Relaxed structures from a DFT study of these cases:
- pinacolborane adsorbed on amorphous Al2O3 with 7.2 OH per nm²
- the reaction O-H* + HBpin → O-B(pin)* + H2 (HBpin = pinacolborane) on amorphous Al2O3 with 7.2 OH per nm²
- the reaction HBpin → B(pin)* + H* (HBpin = pinacolborane) on amorphous Al2O3 with 7.2 OH per nm²

They can include metastable forms and reference structures, such as a clean host or a free molecule. Learned potentials proposed many of the starting structures, and made any amorphous part.

A slab (Al36BC6H25O63), relaxed in r2SCAN+rVV10 with the first 52 atoms held:
131
Lattice="10.3634 0 0 -0.0736 10.699 0 0 0 32.5" pbc="T T F"
H 0.559 4.656 6
H 9.607 0.713 6.198
H 5.632 10.403 6.731
O 0.467 5.129 6.828
O 9.748 10.666 6.761
H 9.216 6.821 7.071
O 5.081 10.394 7.52
H 5.85 3.325 7.611
H 1.074 0.032 7.696
O 8.667 6.339 7.703
O 9.895 2.857 7.856
O 7.309 9.059 7.923
O 7.394 1.112 8.008
O 5.21 2.731 8.013
O 2.407 3.369 8.13
Al 9.449 4.684 8.081
Al 1.776 5.05 8.104
O 2.843 6.349 8.106
Al 8.641 10.293 8.097
O 1.708 0.529 8.281
Al 1.059 2.227 8.485
Al 5.694 1.061 8.626
O 7.882 4.029 8.639
O 9.609 8.793 8.656
Al 8.473 2.212 8.85
Al 5.698 9.097 8.78
Al 8.071 7.672 8.858
O 3.776 9.044 9.201
Al 3.864 3.176 9.336
O 0.419 4.942 9.326
O 9.387 0.712 9.424
Al 3.141 7.388 9.432
O 4.031 1.361 9.509
O 6.329 7.542 9.528
Al 2.936 10.63 9.5
O 5.972 10.427 9.972
Al 6.879 4.149 10.114
O 0.801 2.328 10.245
O 5.134 4.168 10.174
Al 10.305 8.272 10.16
O 1.593 7.613 10.329
O 9.011 7.104 10.36
O 7.605 2.534 10.503
O 2.728 4.054 10.619
Al 0.226 0.58 10.739
O 4.096 6.629 10.674
Al 0.954 4.024 10.782
O 1.936 10.629 10.955
O 7.274 5.504 11.122
Al 5.875 6.843 11.183
O 9.971 9.604 11.252
Al 4.009 4.947 11.604
Al 5.884 10.126 11.647
Al 8.895 5.926 11.708
O 10.068 4.55 11.958
Al 8.015 1.813 12.086
Al 1.991 7.278 12.084
O 9.736 1.316 12.204
O 6.367 8.446 12.19
O 4.383 10.533 12.52
O 6.893 0.551 12.571
O 2.477 5.653 12.566
O 5.234 5.973 12.619
O 0.279 7.428 12.672
Al 2.543 10.389 12.685
O 4.491 3.599 12.787
Al 10.094 9.131 12.901
O 2.746 8.528 13.083
O 7.621 3.122 13.169
O 2.302 1.428 13.299
O 8.624 5.917 13.52
O 0.883 10.232 13.528
Al 0.375 1.219 13.719
Al 3.509 2.543 13.773
Al 6.016 3.342 13.774
Al 9.695 4.331 13.834
Al 7.069 8.497 13.866
O 8.819 8.604 13.96
Al 5.336 0.213 14.076
Al 2.254 5.388 14.295
Al 5.143 6.143 14.323
O 0.226 2.88 14.369
O 5.067 1.915 14.463
Al 9.953 7.038 14.462
O 0.555 5.513 14.554
H 1.604 3.325 14.807
O 2.574 3.702 14.776
O 6.498 7.139 14.808
O 6.622 9.974 14.775
O 9.414 0.843 14.948
O 6.038 4.71 14.914
O 3.498 6.537 14.888
O 3.889 9.974 14.95
Al 2.855 8.338 14.961
Al 7.651 5.613 15.111
O 0.99 8.043 15.185
O 8.642 4.131 15.365
Al 8.031 10.635 15.668
Al 9.244 2.495 15.794
H 3.979 10.083 15.913
O 8.859 6.743 15.95
H 0.838 8.332 16.093
O 7.571 1.549 16.352
H 8.565 7.587 16.354
H 4.254 3.563 16.722
O 3.031 8.535 16.728
O 8.438 9.397 16.819
H 2.901 1.741 17.034
O 5.428 0.925 17.201
B 6.51 1.776 17.175
O 10.184 2.404 17.241
H 3.04 7.746 17.27
H 8.925 9.651 17.605
H 2.907 0.127 17.773
C 4.273 3.83 17.778
C 3.139 1.182 17.939
H 10.14 3.133 17.859
H 4.756 4.804 17.872
O 6.422 2.821 18.05
H 3.243 3.909 18.133
C 4.595 1.329 18.331
C 5.064 2.811 18.583
H 2.483 1.548 18.73
H 4.678 10.059 19.132
C 4.941 0.38 19.469
H 5.993 0.462 19.746
C 5.117 3.213 20.042
H 5.464 4.244 20.121
H 4.329 0.575 20.35
H 4.122 3.152 20.488
H 5.797 2.58 20.609

A slab (Al36BC6H25O63), relaxed in r2SCAN+rVV10 with the first 52 atoms held:
131
Lattice="10.3634 0 0 -0.0736 10.699 0 0 0 32.5" pbc="T T F"
H 0.559 4.656 6
H 9.607 0.713 6.198
H 5.632 10.403 6.731
O 0.467 5.129 6.828
O 9.748 10.666 6.761
H 9.216 6.821 7.071
O 5.081 10.394 7.52
H 5.85 3.325 7.611
H 1.074 0.032 7.696
O 8.667 6.339 7.703
O 9.895 2.857 7.856
O 7.309 9.059 7.923
O 7.394 1.112 8.008
O 5.21 2.731 8.013
O 2.407 3.369 8.13
Al 9.449 4.684 8.081
Al 1.776 5.05 8.104
O 2.843 6.349 8.106
Al 8.641 10.293 8.097
O 1.708 0.529 8.281
Al 1.059 2.227 8.485
Al 5.694 1.061 8.626
O 7.882 4.029 8.639
O 9.609 8.793 8.656
Al 8.473 2.212 8.85
Al 5.698 9.097 8.78
Al 8.071 7.672 8.858
O 3.776 9.044 9.201
Al 3.864 3.176 9.336
O 0.419 4.942 9.326
O 9.387 0.712 9.424
Al 3.141 7.388 9.432
O 4.031 1.361 9.509
O 6.329 7.542 9.528
Al 2.936 10.63 9.5
O 5.972 10.427 9.972
Al 6.879 4.149 10.114
O 0.801 2.328 10.245
O 5.134 4.168 10.174
Al 10.305 8.272 10.16
O 1.593 7.613 10.329
O 9.011 7.104 10.36
O 7.605 2.534 10.503
O 2.728 4.054 10.619
Al 0.226 0.58 10.739
O 4.096 6.629 10.674
Al 0.954 4.024 10.782
O 1.936 10.629 10.955
O 7.274 5.504 11.122
Al 5.875 6.843 11.183
O 9.971 9.604 11.252
Al 4.009 4.947 11.604
Al 5.883 10.125 11.647
Al 8.895 5.925 11.708
O 10.069 4.55 11.959
Al 8.015 1.813 12.087
Al 1.992 7.279 12.084
O 9.736 1.315 12.203
O 6.366 8.446 12.19
O 4.384 10.535 12.52
O 6.892 0.55 12.573
O 2.478 5.653 12.566
O 5.234 5.973 12.619
O 0.281 7.43 12.673
Al 2.543 10.39 12.686
O 4.492 3.599 12.787
Al 10.094 9.133 12.901
O 2.748 8.529 13.082
O 7.62 3.122 13.169
O 2.301 1.43 13.299
O 8.625 5.917 13.52
O 0.885 10.233 13.528
Al 0.375 1.22 13.719
Al 3.509 2.544 13.774
Al 6.016 3.343 13.776
Al 9.696 4.333 13.835
Al 7.069 8.498 13.866
O 8.819 8.604 13.958
Al 5.337 0.215 14.074
Al 2.255 5.391 14.295
Al 5.143 6.145 14.322
O 0.226 2.881 14.37
O 5.067 1.916 14.464
Al 9.954 7.04 14.46
O 0.555 5.514 14.553
H 1.609 3.327 14.813
O 2.576 3.705 14.778
O 6.499 7.14 14.808
O 6.621 9.975 14.776
O 9.414 0.843 14.945
O 6.038 4.712 14.915
O 3.5 6.54 14.888
O 3.886 9.977 14.948
Al 2.856 8.34 14.959
Al 7.652 5.615 15.111
O 0.993 8.043 15.184
O 8.642 4.133 15.364
Al 8.03 10.638 15.668
Al 9.246 2.497 15.792
O 8.86 6.745 15.948
H 3.971 10.088 15.912
H 0.858 8.3 16.105
O 7.569 1.556 16.344
H 8.565 7.59 16.35
H 4.237 3.541 16.739
O 3.023 8.533 16.728
O 8.433 9.403 16.822
H 2.895 1.712 17.097
O 5.436 0.926 17.212
B 6.513 1.782 17.174
O 10.188 2.402 17.237
H 3.077 7.741 17.263
H 8.969 9.65 17.577
H 2.94 0.099 17.835
C 4.269 3.816 17.792
H 10.103 3.1 17.885
H 4.746 4.794 17.872
C 3.16 1.156 17.997
O 6.43 2.828 18.047
H 3.245 3.891 18.161
C 4.622 1.323 18.358
C 5.078 2.81 18.595
H 2.516 1.514 18.802
H 4.748 10.058 19.164
C 5.004 0.383 19.492
H 6.061 0.481 19.747
C 5.146 3.223 20.051
H 5.478 4.259 20.12
H 4.409 0.574 20.386
H 4.158 3.15 20.511
H 5.841 2.601 20.612

A slab (Al36BC6H27O63), relaxed in r2SCAN+rVV10 with the first 52 atoms held:
133
Lattice="10.3634 0 0 -0.0736 10.699 0 0 0 32.5" pbc="T T F"
H 0.559 4.656 6
H 9.607 0.713 6.199
H 5.632 10.403 6.731
O 0.467 5.129 6.829
O 9.748 10.666 6.761
H 9.216 6.821 7.071
O 5.081 10.394 7.52
H 5.85 3.325 7.611
H 1.074 0.032 7.696
O 8.667 6.339 7.703
O 9.895 2.857 7.856
O 7.309 9.059 7.923
O 7.394 1.112 8.008
O 5.21 2.731 8.013
O 2.407 3.369 8.13
Al 9.449 4.684 8.081
Al 1.776 5.05 8.104
O 2.843 6.349 8.106
Al 8.641 10.293 8.097
O 1.708 0.529 8.281
Al 1.059 2.227 8.485
Al 5.694 1.061 8.626
O 7.882 4.029 8.639
O 9.609 8.793 8.656
Al 8.473 2.212 8.85
Al 5.698 9.097 8.78
Al 8.071 7.672 8.858
O 3.776 9.044 9.201
Al 3.864 3.176 9.336
O 0.419 4.942 9.326
O 9.387 0.712 9.424
Al 3.141 7.388 9.432
O 4.031 1.361 9.509
O 6.329 7.542 9.528
Al 2.936 10.63 9.5
O 5.972 10.427 9.972
Al 6.879 4.149 10.114
O 0.801 2.328 10.245
O 5.134 4.168 10.174
Al 10.305 8.272 10.16
O 1.593 7.613 10.329
O 9.011 7.104 10.36
O 7.605 2.534 10.503
O 2.728 4.054 10.619
Al 0.226 0.58 10.739
O 4.096 6.629 10.674
Al 0.954 4.024 10.781
O 1.936 10.629 10.955
O 7.274 5.504 11.122
Al 5.875 6.843 11.183
O 9.971 9.604 11.252
Al 4.009 4.947 11.604
Al 5.876 10.122 11.637
Al 8.894 5.933 11.703
O 10.084 4.582 11.96
Al 8.013 1.81 12.095
Al 1.996 7.285 12.088
O 9.728 1.299 12.197
O 6.359 8.45 12.188
O 4.38 10.562 12.486
O 6.874 0.544 12.587
O 2.486 5.654 12.582
O 5.236 5.965 12.624
O 0.29 7.455 12.69
Al 2.55 10.423 12.687
O 4.503 3.564 12.751
Al 10.104 9.163 12.908
O 2.754 8.549 13.062
O 7.601 3.087 13.211
O 2.294 1.488 13.287
O 8.642 5.945 13.518
O 0.905 10.26 13.524
Al 0.399 1.249 13.716
Al 3.5 2.584 13.809
Al 5.994 3.364 13.774
Al 9.75 4.404 13.844
Al 7.065 8.52 13.86
Al 5.349 0.252 14.02
O 8.813 8.637 13.957
O 0.1 2.886 14.313
Al 2.284 5.408 14.318
Al 5.129 6.165 14.327
O 5.069 1.928 14.51
Al 9.968 7.081 14.472
O 0.587 5.558 14.584
O 6.497 7.158 14.795
O 6.581 9.981 14.79
O 9.397 0.796 14.916
O 2.883 3.851 14.877
O 6.038 4.734 14.92
O 3.499 6.619 14.885
Al 2.849 8.388 14.935
O 3.841 10.06 14.885
Al 7.648 5.658 15.091
O 0.984 8.102 15.189
O 8.642 4.2 15.389
Al 9.138 2.5 15.572
Al 7.998 10.645 15.662
H 3.826 10.187 15.85
H 2.516 3.594 15.87
O 8.856 6.787 15.947
H 0.821 8.483 16.06
H 1.431 1.329 16.211
O 7.585 1.618 16.254
H 8.555 7.63 16.346
H 6.726 1.969 16.495
O 3.046 8.652 16.691
O 8.378 9.44 16.852
H 3.889 1.382 16.986
O 10.114 2.393 17.138
O 2.028 3.318 17.069
H 4.662 3.54 17.111
B 1.232 2.053 17.178
H 3 7.903 17.284
H 4.027 5.124 17.539
H 8.94 9.68 17.59
H 9.891 3.003 17.849
C 4.162 4.1 17.9
C 3.929 1.191 18.062
H 3.725 0.133 18.229
C 2.822 3.49 18.269
H 4.938 1.417 18.416
O 1.575 1.537 18.471
H 1.801 5.336 18.65
C 2.875 2.022 18.801
H 4.813 4.138 18.776
C 2.051 4.423 19.194
H 1.125 3.957 19.533
H 2.641 4.692 20.073
C 3.078 1.904 20.299
H 3.126 0.85 20.575
H 4.012 2.38 20.606
H 2.253 2.36 20.844

A slab (Al36H14O61), relaxed in r2SCAN+rVV10 with the first 52 atoms held:
111
Lattice="10.3634 0 0 -0.0736 10.699 0 0 0 32.5" pbc="T T F"
H 0.559 4.656 6
H 9.607 0.713 6.199
H 5.632 10.403 6.731
O 0.467 5.129 6.829
O 9.748 10.666 6.761
H 9.216 6.821 7.071
O 5.081 10.394 7.52
H 5.85 3.325 7.611
H 1.074 0.032 7.696
O 8.667 6.339 7.703
O 9.895 2.857 7.856
O 7.309 9.059 7.923
O 7.394 1.112 8.008
O 5.21 2.731 8.013
O 2.407 3.369 8.13
Al 9.449 4.684 8.081
Al 1.776 5.05 8.104
O 2.843 6.349 8.106
Al 8.641 10.293 8.097
O 1.708 0.529 8.281
Al 1.059 2.227 8.485
Al 5.694 1.061 8.626
O 7.882 4.029 8.639
O 9.609 8.793 8.656
Al 8.473 2.212 8.85
Al 5.698 9.097 8.78
Al 8.071 7.672 8.858
O 3.776 9.044 9.201
Al 3.864 3.176 9.336
O 0.419 4.942 9.326
O 9.387 0.712 9.424
Al 3.141 7.388 9.432
O 4.031 1.361 9.509
O 6.329 7.542 9.528
Al 2.936 10.63 9.5
O 5.972 10.427 9.972
Al 6.879 4.149 10.114
O 0.801 2.328 10.245
O 5.134 4.168 10.174
Al 10.305 8.272 10.16
O 1.593 7.613 10.329
O 9.011 7.104 10.36
O 7.605 2.534 10.503
O 2.728 4.054 10.619
Al 0.226 0.58 10.739
O 4.096 6.629 10.674
Al 0.954 4.024 10.781
O 1.936 10.629 10.955
O 7.274 5.504 11.122
Al 5.875 6.843 11.183
O 9.971 9.604 11.252
Al 4.009 4.947 11.604
Al 5.877 10.121 11.641
Al 8.894 5.927 11.706
O 10.07 4.555 11.958
Al 8.005 1.817 12.094
Al 1.992 7.278 12.08
O 9.726 1.314 12.202
O 6.366 8.453 12.193
O 4.379 10.546 12.499
O 6.868 0.556 12.585
O 2.479 5.652 12.567
O 5.236 5.974 12.619
O 0.284 7.435 12.672
Al 2.546 10.401 12.687
O 4.491 3.604 12.811
Al 10.1 9.139 12.902
O 2.75 8.531 13.067
O 7.604 3.12 13.179
O 2.298 1.444 13.296
O 8.629 5.929 13.515
O 0.89 10.24 13.525
Al 0.371 1.226 13.718
Al 3.504 2.55 13.796
Al 6.013 3.341 13.812
Al 9.705 4.349 13.836
Al 7.072 8.513 13.871
Al 5.358 0.234 14.037
O 8.82 8.612 13.953
Al 2.26 5.397 14.297
Al 5.146 6.152 14.322
O 0.218 2.889 14.363
O 5.054 1.912 14.497
Al 9.957 7.052 14.458
O 0.562 5.527 14.555
H 1.621 3.34 14.841
O 2.579 3.715 14.803
O 6.5 7.151 14.802
O 6.615 9.986 14.79
O 9.415 0.839 14.938
O 6.04 4.726 14.934
O 3.502 6.55 14.883
Al 2.855 8.346 14.934
O 3.883 10.001 14.907
Al 7.657 5.633 15.103
O 0.995 8.054 15.178
O 8.653 4.161 15.361
Al 8.021 10.666 15.682
Al 9.242 2.509 15.776
O 8.86 6.765 15.945
H 3.906 10.067 15.878
H 0.862 8.338 16.091
O 7.587 1.609 16.269
H 8.563 7.611 16.344
O 3.039 8.592 16.69
O 8.406 9.425 16.837
H 7.02 1.863 16.997
O 10.145 2.408 17.244
H 3.106 7.839 17.275
H 8.964 9.658 17.58
H -0.017 3.194 17.748
